Relaxed structures: Fm-3m SrF2(111) on P-3m1 SrZn2P2(0001)

1 cell of SrF2(111) on 1 of SrZn2P2(0001), with [1-10] along [11-20]; the film is strained by −0.4% and −0.4% in the plane and +0.4% along its normal. The learned potential PET-MAD placed the film on the substrate, for up to three pairs of terminations. DFT then relaxed up to 6 Å on each side of the interface, with the rest of the substrate held and the rest of the film rigid, and the same atoms of each slab alone.

The interface (12 F, 8 P, 10 Sr and 8 Zn atoms), relaxed in r2SCAN+rVV10:
38
Lattice="4.0681 0 0 -2.034 3.523 0 0 0 60.48" pbc="T T F"
Zn 2.032 1.176 7.001
P -0.003 2.349 7.348
Sr 4.066 0.001 9.414
P 2.033 1.174 11.349
Zn 0 2.349 12.013
Zn 2.034 1.174 13.856
P 0 2.349 14.523
Sr 0 0 16.474
P 2.034 1.174 18.425
Zn 0 2.349 19.092
Zn 2.034 1.174 20.935
P 0 2.349 21.602
Sr 0 0 23.553
P 2.034 1.174 25.504
Zn 0 2.349 26.171
Zn 2.034 1.174 28.014
P 0 2.348 28.681
Sr -2.033 3.522 30.628
P 2.036 1.174 32.638
Zn 0.002 2.348 33.097
F 0.003 2.347 35.226
Sr 2.037 1.173 35.973
F -2.031 3.521 36.814
F 2.038 1.172 38.465
Sr -2.03 3.521 39.306
F 0.005 2.346 40.142
F -2.029 3.521 41.805
Sr 0.005 2.346 42.647
F 2.039 1.172 43.488
F 0.005 2.346 45.151
Sr 2.039 1.172 45.993
F -2.029 3.521 46.835
F 2.039 1.172 48.497
Sr -2.031 3.521 49.342
F 0.006 2.348 50.188
F -2.025 3.521 51.823
Sr 0.007 2.346 52.669
F 2.043 1.174 53.493

The strained slab of Fm-3m SrF2(111) alone (12 F and 6 Sr atoms), relaxed in r2SCAN+rVV10:
18
Lattice="4.0681 0 0 -2.034 3.523 0 0 0 32" pbc="T T F"
F 0.012 2.342 6.823
Sr 2.045 1.169 7.649
F -2.023 3.518 8.498
F 2.044 1.169 10.132
Sr -2.025 3.519 10.981
F 0.009 2.345 11.826
F -2.025 3.52 13.489
Sr 0.009 2.345 14.331
F 2.043 1.171 15.172
F 0.009 2.345 16.835
Sr 2.043 1.171 17.677
F -2.025 3.52 18.519
F 2.043 1.171 20.181
Sr -2.027 3.52 21.026
F 0.01 2.347 21.872
F -2.021 3.519 23.507
Sr 0.011 2.345 24.353
F 2.048 1.173 25.177
